Relaxed structures from a DFT study of the Si-terminated fluorite CoSi2(111) / 8.2 C atoms per nm² / Si-terminated fluorite CoSi2(111) junction

They can include metastable forms and reference structures, such as a clean host or a free molecule. Learned potentials proposed many of the starting structures, and made any amorphous part.

The stack (C5Co39Si78), relaxed in r2SCAN under constraints:
122
Lattice="6.5102 0 0 -3.2551 9.3966 0 0 0 37" pbc="T T F"
Si 2.17 0 6.5
Si 5.425 1.879 6.5
Si 2.17 3.759 6.5
Si -1.085 5.638 6.5
Si 2.17 7.517 6.5
Co 0 0 7.267
Co 3.255 1.879 7.267
Co 0 3.759 7.267
Co 3.255 5.638 7.267
Co 0 7.517 7.267
Si 4.34 0 8.034
Si 1.085 1.879 8.034
Si 4.34 3.759 8.034
Si 1.085 5.638 8.034
Si -2.17 7.517 8.034
Si 0 0 9.569
Si 3.255 1.879 9.569
Si 0 3.759 9.569
Si 3.255 5.638 9.569
Si 0 7.517 9.569
Co 4.34 0 10.336
Co 1.085 1.879 10.336
Co 4.34 3.759 10.336
Co 1.085 5.638 10.336
Co -2.17 7.517 10.336
Si 2.17 0 11.103
Si 5.425 1.879 11.103
Si 2.17 3.759 11.103
Si -1.085 5.638 11.103
Si 2.17 7.517 11.103
Si 4.331 0.005 12.64
Si 4.347 3.753 12.635
Si 1.104 5.627 12.635
Si -2.161 7.517 12.63
Si 1.1 1.891 12.654
Co 5.415 1.883 13.424
Co -1.056 5.643 13.374
Co 2.18 7.522 13.385
Co -1.093 9.373 13.427
Co 2.202 3.789 13.485
Si 3.299 5.666 14.095
Si 6.505 0.003 14.167
Si 3.24 1.856 14.187
Si -0.015 3.752 14.154
Si 0.014 7.494 14.176
Si -1.065 5.591 15.65
Si 2.2 7.495 15.635
Si 5.319 1.789 15.718
Si 1.977 3.56 15.744
Si -1.111 9.246 15.714
C 3.468 5.973 16.084
Co 3.147 1.717 16.487
Co -0.238 3.67 16.468
Co 0.115 7.374 16.524
Co 3.217 9.322 16.487
C 2.887 4.833 16.882
Si -2.154 7.452 17.151
Si 0.967 1.835 17.29
Si 1.023 9.355 17.296
Si 4.225 3.543 17.377
C 1.247 6.535 17.829
C 2.088 5.389 17.97
C 2.468 6.535 18.729
Si 3.054 1.771 18.811
Si -0.195 3.622 18.81
Si 3.062 9.348 18.798
Si -0.225 7.436 18.864
Co -2.427 7.345 19.404
Co 0.88 1.753 19.602
Co 0.939 5.455 19.555
Co 0.873 9.295 19.609
Co 4.165 3.596 19.665
Si -1.252 5.495 20.313
Si -1.321 9.253 20.333
Si 5.231 1.768 20.374
Si 1.988 3.597 20.392
Si 1.954 7.469 20.407
Si -2.365 7.401 21.818
Si 0.881 1.771 21.902
Si 4.128 3.659 21.935
Si 0.887 5.516 21.865
Si 0.874 9.308 21.921
Co -1.277 5.555 22.636
Co 1.984 7.396 22.639
Co -1.299 9.267 22.632
Co 5.222 1.777 22.666
Co 1.953 3.646 22.688
Si 3.043 1.753 23.424
Si -0.214 3.66 23.422
Si 3.066 5.521 23.415
Si -0.187 7.407 23.417
Si 3.05 9.281 23.422
Si 5.229 1.765 24.958
Si 1.974 3.644 24.958
Si -1.281 5.524 24.958
Si 1.974 7.403 24.958
Si -1.281 9.282 24.958
Co 3.059 1.765 25.726
Co -0.196 3.644 25.726
Co 3.059 5.524 25.726
Co -0.196 7.403 25.726
Co 3.059 9.282 25.726
Si 0.889 1.765 26.493
Si 4.144 3.644 26.493
Si 0.889 5.524 26.493
Si -2.366 7.403 26.493
Si 0.889 9.282 26.493
Si 3.059 1.765 28.027
Si -0.196 3.644 28.027
Si 3.059 5.524 28.027
Si -0.196 7.403 28.027
Si 3.059 9.282 28.027
Co 0.889 1.765 28.795
Co 4.144 3.644 28.795
Co 0.889 5.524 28.795
Co -2.366 7.403 28.795
Co 0.889 9.282 28.795
Si 5.229 1.765 29.562
Si 1.974 3.644 29.562
Si -1.281 5.524 29.562
Si 1.974 7.403 29.562
Si -1.281 9.282 29.562

The stack (C5Co39Si78), relaxed in r2SCAN under constraints:
122
Lattice="6.5102 0 0 -3.2551 9.3966 0 0 0 37" pbc="T T F"
Si 2.17 0 6.5
Si 5.425 1.879 6.5
Si 2.17 3.759 6.5
Si -1.085 5.638 6.5
Si 2.17 7.517 6.5
Co 0 0 7.267
Co 3.255 1.879 7.267
Co 0 3.759 7.267
Co 3.255 5.638 7.267
Co 0 7.517 7.267
Si 4.34 0 8.034
Si 1.085 1.879 8.034
Si 4.34 3.759 8.034
Si 1.085 5.638 8.034
Si -2.17 7.517 8.034
Si 0 0 9.569
Si 3.255 1.879 9.569
Si 0 3.759 9.569
Si 3.255 5.638 9.569
Si 0 7.517 9.569
Co 4.34 0 10.336
Co 1.085 1.879 10.336
Co 4.34 3.759 10.336
Co 1.085 5.638 10.336
Co -2.17 7.517 10.336
Si 2.17 0 11.103
Si 5.425 1.879 11.103
Si 2.17 3.759 11.103
Si -1.085 5.638 11.103
Si 2.17 7.517 11.103
Si 1.023 1.852 12.624
Si 4.328 3.781 12.59
Si 1.1 5.647 12.613
Si -2.156 7.514 12.648
Si 1.114 9.392 12.632
Co 2.186 3.75 13.415
Co -1.074 5.619 13.423
Co 2.185 7.519 13.419
Co -1.069 9.391 13.445
Co 5.364 1.919 13.545
Si 3.181 1.866 13.98
Si 0.027 3.774 14.05
Si 3.263 5.637 14.151
Si 0.037 7.506 14.154
Si 3.245 9.389 14.207
Si 1.896 3.723 15.68
Si -1.009 5.541 15.66
Si 2.283 7.425 15.729
Si -0.938 9.278 15.729
Si 4.991 2.289 15.78
C 4.692 4.033 16.503
Co 3.267 5.446 16.501
Co 0.067 7.335 16.485
Co -3.087 9.252 16.557
C 3.664 1.283 16.72
C -0.084 1.75 16.784
Co 1.844 1.806 16.892
Si 1.176 5.583 17.295
Si -2.082 7.379 17.292
Si 1.275 9.114 17.316
C 0.396 2.451 17.845
C 4.291 4.122 17.787
Si 3.39 1.742 18.701
Si 3.288 5.589 18.846
Si 0.057 7.435 18.827
Si -3.155 9.218 18.875
Si 0.044 3.727 19.04
Co 1.193 1.735 19.51
Co 4.375 3.676 19.526
Co 1.134 5.543 19.56
Co -2.092 7.377 19.612
Co 1.179 9.296 19.593
Si 5.485 1.777 20.369
Si 2.223 3.657 20.383
Si -1.037 5.569 20.434
Si 2.234 7.417 20.389
Si -0.994 9.286 20.351
Si 1.15 1.762 21.859
Si 4.389 3.655 21.892
Si 1.146 5.543 21.909
Si -2.114 7.423 21.921
Si 1.144 9.299 21.906
Co 5.493 1.787 22.644
Co 2.216 3.65 22.65
Co -1.03 5.53 22.676
Co 2.227 7.416 22.669
Co -1.024 9.299 22.656
Si 3.318 1.781 23.424
Si 0.058 3.655 23.43
Si 3.305 5.529 23.429
Si 0.054 7.417 23.432
Si -3.197 9.303 23.428
Si 5.479 1.784 24.965
Si 2.224 3.664 24.965
Si -1.031 5.543 24.965
Si 2.224 7.422 24.965
Si -1.031 9.302 24.965
Co 3.309 1.784 25.732
Co 0.054 3.664 25.732
Co 3.309 5.543 25.732
Co 0.054 7.422 25.732
Co -3.201 9.302 25.732
Si 1.139 1.784 26.5
Si 4.394 3.664 26.5
Si 1.139 5.543 26.5
Si -2.116 7.422 26.5
Si 1.139 9.302 26.5
Si 3.309 1.784 28.034
Si 0.054 3.664 28.034
Si 3.309 5.543 28.034
Si 0.054 7.422 28.034
Si -3.201 9.302 28.034
Co 1.139 1.784 28.801
Co 4.394 3.664 28.801
Co 1.139 5.543 28.801
Co -2.116 7.422 28.801
Co 1.139 9.302 28.801
Si 5.479 1.784 29.568
Si 2.224 3.664 29.568
Si -1.031 5.543 29.568
Si 2.224 7.422 29.568
Si -1.031 9.302 29.568

The stack (C5Co39Si78), relaxed in r2SCAN under constraints:
122
Lattice="6.5102 0 0 -3.2551 9.3966 0 0 0 37" pbc="T T F"
Si 2.17 0 6.5
Si 5.425 1.879 6.5
Si 2.17 3.759 6.5
Si -1.085 5.638 6.5
Si 2.17 7.517 6.5
Co 0 0 7.267
Co 3.255 1.879 7.267
Co 0 3.759 7.267
Co 3.255 5.638 7.267
Co 0 7.517 7.267
Si 4.34 0 8.034
Si 1.085 1.879 8.034
Si 4.34 3.759 8.034
Si 1.085 5.638 8.034
Si -2.17 7.517 8.034
Si 0 0 9.569
Si 3.255 1.879 9.569
Si 0 3.759 9.569
Si 3.255 5.638 9.569
Si 0 7.517 9.569
Co 4.34 0 10.336
Co 1.085 1.879 10.336
Co 4.34 3.759 10.336
Co 1.085 5.638 10.336
Co -2.17 7.517 10.336
Si 2.17 0 11.103
Si 5.425 1.879 11.103
Si 2.17 3.759 11.103
Si -1.085 5.638 11.103
Si 2.17 7.517 11.103
Si 1.075 1.866 12.624
Si 4.364 3.748 12.624
Si 1.098 5.647 12.623
Si -2.178 7.546 12.635
Si 1.088 9.375 12.646
Co 5.428 1.862 13.44
Co 2.174 3.739 13.375
Co -1.061 5.662 13.373
Co 2.157 0.012 13.461
Co 2.18 7.495 13.516
Si -0.01 3.775 14.087
Si 3.284 5.596 14.063
Si 0.008 0.012 14.239
Si 3.271 1.891 14.16
Si -0.043 7.544 14.206
Si 2.177 3.711 15.594
Si -1.1 5.731 15.617
Si 2.152 0.121 15.726
Si 5.444 1.946 15.708
Si 2.051 7.659 15.74
C 3.504 5.315 16.035
Co 0.039 3.863 16.38
Co 3.274 1.941 16.549
Co -0.186 7.617 16.57
Co 0.052 0.012 16.699
C 2.69 6.254 16.803
Si 4.362 0.046 17.116
Si 4.319 3.888 17.106
Si 0.867 5.747 17.124
Si 1.032 2.041 17.19
C -1.684 8.603 17.512
C 0.378 8.173 18.61
Si -0.352 4.359 18.728
Si 2.907 6.261 18.674
C -0.922 8.777 18.708
Si 6.104 0.704 18.829
Si 2.861 2.562 18.751
Co 3.894 0.662 19.284
Co 3.966 4.387 19.337
Co 0.647 6.324 19.315
Co -2.631 8.161 19.333
Co 0.712 2.52 19.434
Si -1.51 6.273 20.143
Si 1.759 8.129 20.139
Si 1.734 0.645 20.217
Si 5.013 2.515 20.182
Si 1.777 4.444 20.154
Si 3.918 0.631 21.671
Si 0.668 2.529 21.743
Si 3.929 4.401 21.673
Si 0.657 6.268 21.664
Si -2.596 8.137 21.681
Co 1.752 0.61 22.437
Co 4.995 2.501 22.438
Co 1.76 4.409 22.435
Co -1.506 6.277 22.43
Co 1.733 8.15 22.402
Si 6.084 0.62 23.213
Si 2.827 2.509 23.216
Si -0.422 4.393 23.212
Si 2.832 6.285 23.205
Si -0.42 8.139 23.22
Si 1.746 0.635 24.743
Si 5.001 2.514 24.743
Si 1.746 4.394 24.743
Si -1.51 6.273 24.743
Si 1.746 8.152 24.743
Co 6.086 0.635 25.511
Co 2.831 2.514 25.511
Co -0.424 4.394 25.511
Co 2.831 6.273 25.511
Co -0.424 8.152 25.511
Si 3.916 0.635 26.278
Si 0.661 2.514 26.278
Si 3.916 4.394 26.278
Si 0.661 6.273 26.278
Si -2.595 8.152 26.278
Si 6.086 0.635 27.812
Si 2.831 2.514 27.812
Si -0.424 4.394 27.812
Si 2.831 6.273 27.812
Si -0.424 8.152 27.812
Co 3.916 0.635 28.579
Co 0.661 2.514 28.579
Co 3.916 4.394 28.579
Co 0.661 6.273 28.579
Co -2.595 8.152 28.579
Si 1.746 0.635 29.347
Si 5.001 2.514 29.347
Si 1.746 4.394 29.347
Si -1.51 6.273 29.347
Si 1.746 8.152 29.347

The stack (C5Co39Si78), relaxed in r2SCAN under constraints:
122
Lattice="6.5102 0 0 -3.2551 9.3966 0 0 0 37" pbc="T T F"
Si 2.17 0 6.5
Si 5.425 1.879 6.5
Si 2.17 3.759 6.5
Si -1.085 5.638 6.5
Si 2.17 7.517 6.5
Co 0 0 7.267
Co 3.255 1.879 7.267
Co 0 3.759 7.267
Co 3.255 5.638 7.267
Co 0 7.517 7.267
Si 4.34 0 8.034
Si 1.085 1.879 8.034
Si 4.34 3.759 8.034
Si 1.085 5.638 8.034
Si -2.17 7.517 8.034
Si 0 0 9.569
Si 3.255 1.879 9.569
Si 0 3.759 9.569
Si 3.255 5.638 9.569
Si 0 7.517 9.569
Co 4.34 0 10.336
Co 1.085 1.879 10.336
Co 4.34 3.759 10.336
Co 1.085 5.638 10.336
Co -2.17 7.517 10.336
Si 2.17 0 11.103
Si 5.425 1.879 11.103
Si 2.17 3.759 11.103
Si -1.085 5.638 11.103
Si 2.17 7.517 11.103
Si 1.095 1.903 12.627
Si 4.359 3.738 12.632
Si 1.072 5.642 12.63
Si -2.179 7.522 12.627
Si 1.098 9.383 12.638
Co 2.155 0.016 13.4
Co 5.44 1.867 13.433
Co 2.189 3.79 13.409
Co -1.105 5.635 13.411
Co 2.184 7.483 13.494
Si 3.266 1.886 14.136
Si 0.009 3.758 14.135
Si -0.064 7.535 14.113
Si 0.02 0.013 14.178
Si 3.274 5.617 14.219
Si 1.937 7.748 15.639
Si 2.138 0.053 15.694
Si 5.492 1.865 15.72
Si 2.255 3.741 15.66
Si -1.052 5.611 15.658
C 3.59 5.22 16.266
Co 3.277 1.884 16.443
Co 0.141 3.814 16.449
Co -0.108 7.54 16.446
Co 3.251 9.268 16.597
Si 4.448 3.69 17.15
Si 1.089 1.88 17.227
C -1.756 7.817 17.244
Si 4.287 0.069 17.258
Si 0.979 5.766 17.262
C 2.931 6.023 17.367
C 3.469 7.43 17.427
Si 3.133 2.072 18.752
Si -0.08 3.958 18.764
C 2.949 5.511 18.831
Si -0.095 7.669 18.76
Si 6.312 0.242 18.857
Co -2.362 7.658 19.328
Co 4.168 4.102 19.364
Co 4.156 0.192 19.533
Co 0.954 2.07 19.514
Co 1.105 5.825 19.529
Si -1.135 5.855 20.248
Si 1.997 0.145 20.253
Si 5.255 2.132 20.251
Si 2.065 3.924 20.268
Si 2.045 7.743 20.302
Si -2.322 7.689 21.732
Si 4.187 0.198 21.829
Si 0.938 2.071 21.819
Si 4.199 3.971 21.76
Si 0.965 5.831 21.83
Co 2.001 0.165 22.535
Co 5.266 2.093 22.538
Co -1.22 5.834 22.522
Co 2.043 3.948 22.552
Co 2.037 7.718 22.566
Si 6.353 0.21 23.323
Si 3.099 2.054 23.318
Si -0.14 3.958 23.321
Si 3.127 5.83 23.321
Si -0.143 7.708 23.322
Si 2.025 0.198 24.855
Si 5.28 2.077 24.855
Si 2.025 3.957 24.855
Si -1.23 5.836 24.855
Si 2.025 7.715 24.855
Co 6.365 0.198 25.622
Co 3.11 2.077 25.622
Co -0.145 3.957 25.622
Co 3.11 5.836 25.622
Co -0.145 7.715 25.622
Si 4.195 0.198 26.39
Si 0.94 2.077 26.39
Si 4.195 3.957 26.39
Si 0.94 5.836 26.39
Si -2.315 7.715 26.39
Si 6.365 0.198 27.924
Si 3.11 2.077 27.924
Si -0.145 3.957 27.924
Si 3.11 5.836 27.924
Si -0.145 7.715 27.924
Co 4.195 0.198 28.691
Co 0.94 2.077 28.691
Co 4.195 3.957 28.691
Co 0.94 5.836 28.691
Co -2.315 7.715 28.691
Si 2.025 0.198 29.459
Si 5.28 2.077 29.459
Si 2.025 3.957 29.459
Si -1.23 5.836 29.459
Si 2.025 7.715 29.459

The stack (C5Co39Si78), relaxed in r2SCAN under constraints:
122
Lattice="6.5102 0 0 -3.2551 9.3966 0 0 0 37" pbc="T T F"
Si 2.17 0 6.5
Si 5.425 1.879 6.5
Si 2.17 3.759 6.5
Si -1.085 5.638 6.5
Si 2.17 7.517 6.5
Co 0 0 7.267
Co 3.255 1.879 7.267
Co 0 3.759 7.267
Co 3.255 5.638 7.267
Co 0 7.517 7.267
Si 4.34 0 8.034
Si 1.085 1.879 8.034
Si 4.34 3.759 8.034
Si 1.085 5.638 8.034
Si -2.17 7.517 8.034
Si 0 0 9.569
Si 3.255 1.879 9.569
Si 0 3.759 9.569
Si 3.255 5.638 9.569
Si 0 7.517 9.569
Co 4.34 0 10.336
Co 1.085 1.879 10.336
Co 4.34 3.759 10.336
Co 1.085 5.638 10.336
Co -2.17 7.517 10.336
Si 2.17 0 11.103
Si 5.425 1.879 11.103
Si 2.17 3.759 11.103
Si -1.085 5.638 11.103
Si 2.17 7.517 11.103
Si 4.345 0.01 12.628
Si 1.09 1.877 12.628
Si 4.332 3.77 12.636
Si 1.076 5.642 12.636
Si -2.18 7.515 12.636
Co 5.435 1.892 13.403
Co 2.153 3.759 13.424
Co -1.088 5.643 13.439
Co 2.152 7.525 13.425
Co -1.075 9.392 13.403
Si 0.012 0.004 14.143
Si 3.267 1.884 14.144
Si -0.01 3.765 14.198
Si 3.237 5.643 14.16
Si -0.011 7.52 14.199
Si 2.209 0.007 15.648
Si 5.464 1.882 15.647
Si 2.141 3.728 15.681
Si -1.109 5.643 15.688
Si 2.139 7.557 15.681
Co 0.048 0.021 16.478
Co 3.304 1.868 16.48
Co 3.146 5.643 16.506
Co -0.064 3.749 16.602
Co -0.067 7.539 16.608
Si 4.255 3.795 17.068
Si -2.258 7.492 17.066
Si 4.423 0.038 17.168
Si 1.165 1.852 17.166
Si 1.075 5.643 17.23
C 0.378 4.365 18.51
C 0.382 6.921 18.511
C 0.495 3.01 18.639
C 0.496 8.276 18.638
Si 3.913 1.907 18.74
Si 3.769 5.642 18.726
Si -2.6 9.378 18.738
Co 5.111 3.786 19.214
Co -1.399 7.499 19.209
Co 1.819 1.908 19.494
Co 1.82 9.376 19.498
Si 0.341 5.643 19.932
C 2.304 5.642 20.019
Si 2.868 0.018 20.184
Si -0.386 1.87 20.186
Si 3.048 3.759 20.298
Si 3.05 7.525 20.298
Si -1.279 3.775 21.668
Si -1.278 7.508 21.666
Si 1.959 1.894 21.788
Si 1.961 9.39 21.791
Si 2.119 5.642 21.931
Co -0.115 5.643 22.23
Co -0.213 1.915 22.456
Co 3.122 3.729 22.539
Co 3.124 7.555 22.539
Co -0.214 9.37 22.453
Si 0.898 0.051 23.274
Si 4.153 1.839 23.274
Si 0.899 3.774 23.252
Si 4.255 5.642 23.252
Si 0.901 7.512 23.252
Si 3.084 0.006 24.79
Si -0.171 1.885 24.79
Si 3.084 3.765 24.79
Si -0.171 5.644 24.79
Si 3.084 7.523 24.79
Co 0.914 0.006 25.558
Co 4.169 1.885 25.558
Co 0.914 3.765 25.558
Co 4.169 5.644 25.558
Co 0.914 7.523 25.558
Si 5.254 0.006 26.325
Si 1.999 1.885 26.325
Si -1.256 3.765 26.325
Si 1.999 5.644 26.325
Si -1.256 7.523 26.325
Si 0.914 0.006 27.859
Si 4.169 1.885 27.859
Si 0.914 3.765 27.859
Si 4.169 5.644 27.859
Si 0.914 7.523 27.859
Co 5.254 0.006 28.627
Co 1.999 1.885 28.627
Co -1.256 3.765 28.627
Co 1.999 5.644 28.627
Co -1.256 7.523 28.627
Si 3.084 0.006 29.394
Si -0.171 1.885 29.394
Si 3.084 3.765 29.394
Si -0.171 5.644 29.394
Si 3.084 7.523 29.394

The stack (C5Co40Si80), relaxed in r2SCAN under constraints:
125
Lattice="6.5102 0 0 -3.2551 9.3966 0 0 0 37" pbc="T T F"
Si 2.17 0 6.5
Si 5.425 1.879 6.5
Si 2.17 3.759 6.5
Si -1.085 5.638 6.5
Si 2.17 7.517 6.5
Co 0 0 7.267
Co 3.255 1.879 7.267
Co 0 3.759 7.267
Co 3.255 5.638 7.267
Co 0 7.517 7.267
Si 4.34 0 8.034
Si 1.085 1.879 8.034
Si 4.34 3.759 8.034
Si 1.085 5.638 8.034
Si -2.17 7.517 8.034
Si 0 0 9.569
Si 3.255 1.879 9.569
Si 0 3.759 9.569
Si 3.255 5.638 9.569
Si 0 7.517 9.569
Co 4.34 0 10.336
Co 1.085 1.879 10.336
Co 4.34 3.759 10.336
Co 1.085 5.638 10.336
Co -2.17 7.517 10.336
Si 2.17 0 11.103
Si 5.425 1.879 11.103
Si 2.17 3.759 11.103
Si -1.085 5.638 11.103
Si 2.17 7.517 11.103
Si 1.087 1.871 12.636
Si 4.369 3.763 12.635
Si 1.1 5.662 12.638
Si -2.184 7.531 12.64
Si 1.064 9.393 12.64
Co 5.426 1.853 13.409
Co 2.197 3.76 13.371
Co -1.067 5.67 13.41
Co 2.159 7.549 13.442
Co -1.104 9.389 13.437
Si 0.006 3.758 14.07
Si 3.261 5.657 14.115
Si 0.002 0.001 14.241
Si 3.253 1.866 14.157
Si -0.003 7.543 14.232
Si 2.201 3.773 15.619
Si 5.379 1.8 15.698
Si -1.071 5.663 15.692
Si 2.162 7.609 15.743
Si -1.119 9.366 15.742
Co 0.01 3.645 16.306
Co 3.267 5.728 16.419
Co 3.208 1.848 16.482
Co -0.007 7.573 16.634
Co 6.476 0.02 16.664
Si 4.339 3.77 16.904
Si 1.061 5.659 16.917
Si 1.13 1.832 17.271
Si 4.312 0.082 17.434
Si -2.187 7.535 17.389
C 0.638 3.345 18.294
C 0.973 4.714 18.502
C 4.135 3.818 18.749
Si 3.444 5.601 18.779
Si 3.254 2.104 18.851
Si -0.007 7.715 18.943
Si 6.482 0.042 18.97
Si -0.723 3.916 19.458
C 1.763 5.283 19.598
Co 4.243 0.269 19.828
Co 1.057 2.034 19.831
Co -2.183 7.499 19.793
C 1.053 6.476 20.156
Si 2.063 0.001 20.581
Si -0.79 5.968 20.715
Si 2.217 7.813 20.729
Si 5.469 1.764 20.782
Si 2.007 3.833 20.789
Co 3.124 1.948 21.499
Co -0.199 3.749 21.596
Si -2.224 7.569 22.212
Si 0.938 1.839 22.324
Si 1.024 9.367 22.278
Si 4.179 3.861 22.419
Si 1.028 5.799 22.446
Co 2.108 0.057 22.966
Co 5.254 1.927 23.016
Co 2.015 3.826 22.988
Co -1.142 5.691 22.986
Co 2.161 7.595 23.065
Si 6.437 0.075 23.858
Si 3.134 1.935 23.921
Si -0.114 3.795 23.949
Si 3.206 5.715 23.867
Si -0.081 7.596 23.854
Si 2.074 0.058 25.376
Si 5.329 1.938 25.376
Si 2.074 3.817 25.376
Si -1.182 5.696 25.376
Si 2.074 7.576 25.376
Co 6.414 0.058 26.143
Co 3.159 1.938 26.143
Co -0.097 3.817 26.143
Co 3.159 5.696 26.143
Co -0.097 7.576 26.143
Si 4.244 0.058 26.91
Si 0.989 1.938 26.91
Si 4.244 3.817 26.91
Si 0.989 5.696 26.91
Si -2.267 7.576 26.91
Si 6.414 0.058 28.445
Si 3.159 1.938 28.445
Si -0.097 3.817 28.445
Si 3.159 5.696 28.445
Si -0.097 7.576 28.445
Co 4.244 0.058 29.212
Co 0.989 1.938 29.212
Co 4.244 3.817 29.212
Co 0.989 5.696 29.212
Co -2.267 7.576 29.212
Si 2.074 0.058 29.979
Si 5.329 1.938 29.979
Si 2.074 3.817 29.979
Si -1.182 5.696 29.979
Si 2.074 7.576 29.979

The stack (C5Co42Si84), relaxed in r2SCAN under constraints:
131
Lattice="6.5102 0 0 -3.2551 9.3966 0 0 0 37" pbc="T T F"
Si 2.17 0 6.5
Si 5.425 1.879 6.5
Si 2.17 3.759 6.5
Si -1.085 5.638 6.5
Si 2.17 7.517 6.5
Co 0 0 7.267
Co 3.255 1.879 7.267
Co 0 3.759 7.267
Co 3.255 5.638 7.267
Co 0 7.517 7.267
Si 4.34 0 8.034
Si 1.085 1.879 8.034
Si 4.34 3.759 8.034
Si 1.085 5.638 8.034
Si -2.17 7.517 8.034
Si 0 0 9.569
Si 3.255 1.879 9.569
Si 0 3.759 9.569
Si 3.255 5.638 9.569
Si 0 7.517 9.569
Co 4.34 0 10.336
Co 1.085 1.879 10.336
Co 4.34 3.759 10.336
Co 1.085 5.638 10.336
Co -2.17 7.517 10.336
Si 2.17 0 11.103
Si 5.425 1.879 11.103
Si 2.17 3.759 11.103
Si -1.085 5.638 11.103
Si 2.17 7.517 11.103
Si 4.335 0.005 12.637
Si 1.09 1.869 12.642
Si 4.347 3.765 12.64
Si 1.09 5.648 12.633
Si -2.183 7.532 12.633
Co 5.432 1.87 13.417
Co 2.17 3.761 13.403
Co -1.081 5.669 13.398
Co 2.155 7.53 13.42
Co -1.084 9.387 13.436
Si 3.251 1.874 14.147
Si -0.013 3.779 14.13
Si 3.25 5.655 14.147
Si 0.015 7.524 14.217
Si 3.253 9.382 14.193
Si 5.405 1.834 15.679
Si 2.111 3.818 15.661
Si -1.085 5.715 15.65
Si 2.145 7.507 15.717
Si -1.045 9.351 15.715
Co -0.042 3.845 16.426
Co 3.263 1.844 16.486
Co 3.242 5.649 16.464
Co 3.26 9.32 16.553
Co 0.035 7.501 16.652
Si 1.065 1.894 16.848
Si 4.234 3.709 16.917
Si -2.131 7.513 17.205
Si 4.375 0.039 17.364
Si 1.165 5.577 17.363
C -1.14 4.114 18.272
C 3.81 6.081 18.371
C 1.07 1.902 18.668
Si 0.076 0.31 18.878
Si 2.977 1.843 18.864
C -1.64 5.254 18.888
Si 0.262 7.513 18.853
Si 0.336 3.51 19.154
C 2.862 6.375 19.409
Co 4.37 0.161 19.731
Co 1.278 5.455 19.806
Si -1.055 5.604 20.635
Si 2.316 7.617 20.586
Si 2.36 3.709 20.74
Si -1.045 9.38 20.652
Si 5.531 1.953 20.789
Co 0.11 7.51 21.127
Co 0.077 0.018 21.237
Co 3.372 1.86 21.3
Co 3.272 5.656 21.338
Co 0.115 3.797 21.392
Si 1.193 1.886 22.15
Si -2.079 7.509 22.097
Si 4.432 3.804 22.165
Si 1.156 5.687 22.213
Si 1.168 9.39 22.179
Si 0.1 0.012 23.628
Si 0.093 7.534 23.617
Si 3.353 1.895 23.66
Si 0.098 3.77 23.702
Si 3.341 5.654 23.672
Co 4.436 0.004 24.395
Co 1.186 1.876 24.409
Co 4.429 3.778 24.42
Co 1.169 5.674 24.428
Co -2.059 7.537 24.366
Si 2.269 0.007 25.192
Si 5.518 1.886 25.181
Si 2.255 3.777 25.188
Si -0.999 5.66 25.195
Si 2.282 7.54 25.188
Si 4.435 0.017 26.719
Si 1.18 1.896 26.719
Si 4.435 3.776 26.719
Si 1.18 5.655 26.719
Si -2.075 7.534 26.719
Co 2.265 0.017 27.486
Co 5.52 1.896 27.486
Co 2.265 3.776 27.486
Co -0.99 5.655 27.486
Co 2.265 7.534 27.486
Si 0.095 0.017 28.253
Si 3.35 1.896 28.253
Si 0.095 3.776 28.253
Si 3.35 5.655 28.253
Si 0.095 7.534 28.253
Si 2.265 0.017 29.788
Si 5.52 1.896 29.788
Si 2.265 3.776 29.788
Si -0.99 5.655 29.788
Si 2.265 7.534 29.788
Co 0.095 0.017 30.555
Co 3.35 1.896 30.555
Co 0.095 3.776 30.555
Co 3.35 5.655 30.555
Co 0.095 7.534 30.555
Si 4.435 0.017 31.322
Si 1.18 1.896 31.322
Si 4.435 3.776 31.322
Si 1.18 5.655 31.322
Si -2.075 7.534 31.322

One of the parted halves (C3Co19Si39), relaxed in r2SCAN with the first 30 atoms held:
61
Lattice="6.5102 0 0 -3.2551 9.3966 0 0 0 37" pbc="T T F"
Si 2.17 0 6.5
Si 5.425 1.879 6.5
Si 2.17 3.759 6.5
Si -1.085 5.638 6.5
Si 2.17 7.517 6.5
Co 0 0 7.267
Co 3.255 1.879 7.267
Co 0 3.759 7.267
Co 3.255 5.638 7.267
Co 0 7.517 7.267
Si 4.34 0 8.034
Si 1.085 1.879 8.034
Si 4.34 3.759 8.034
Si 1.085 5.638 8.034
Si -2.17 7.517 8.034
Si 0 0 9.569
Si 3.255 1.879 9.569
Si 0 3.759 9.569
Si 3.255 5.638 9.569
Si 0 7.517 9.569
Co 4.34 0 10.336
Co 1.085 1.879 10.336
Co 4.34 3.759 10.336
Co 1.085 5.638 10.336
Co -2.17 7.517 10.336
Si 2.17 0 11.103
Si 5.425 1.879 11.103
Si 2.17 3.759 11.103
Si -1.085 5.638 11.103
Si 2.17 7.517 11.103
Si 4.341 0.03 12.643
Si 4.332 3.745 12.622
Si 1.065 5.638 12.618
Si -2.176 7.531 12.615
Si 1.103 1.883 12.653
Co 5.43 1.898 13.445
Co -1.099 5.637 13.387
Co 2.152 7.543 13.387
Co -1.077 9.362 13.426
Co 2.172 3.788 13.5
Si 3.243 5.682 14.024
Si -0.006 0.018 14.171
Si 3.26 1.852 14.168
Si -0.037 3.769 14.186
Si 0.02 7.467 14.207
Si -1.257 5.657 15.578
Si 2.241 7.545 15.649
Si 2.038 3.598 15.711
Si -1.085 9.332 15.668
Si 5.403 1.903 15.761
C 3.475 6.144 16.097
Co 3.197 1.766 16.487
Co -3.234 9.396 16.485
Co -0.09 4.067 16.59
Co 0.282 6.893 16.583
C 2.775 5.089 16.859
C 1.368 5.263 16.955
Si 1.055 9.24 17.09
Si 0.987 1.95 17.177
Si -1.971 7.561 17.18
Si 4.151 3.652 17.253
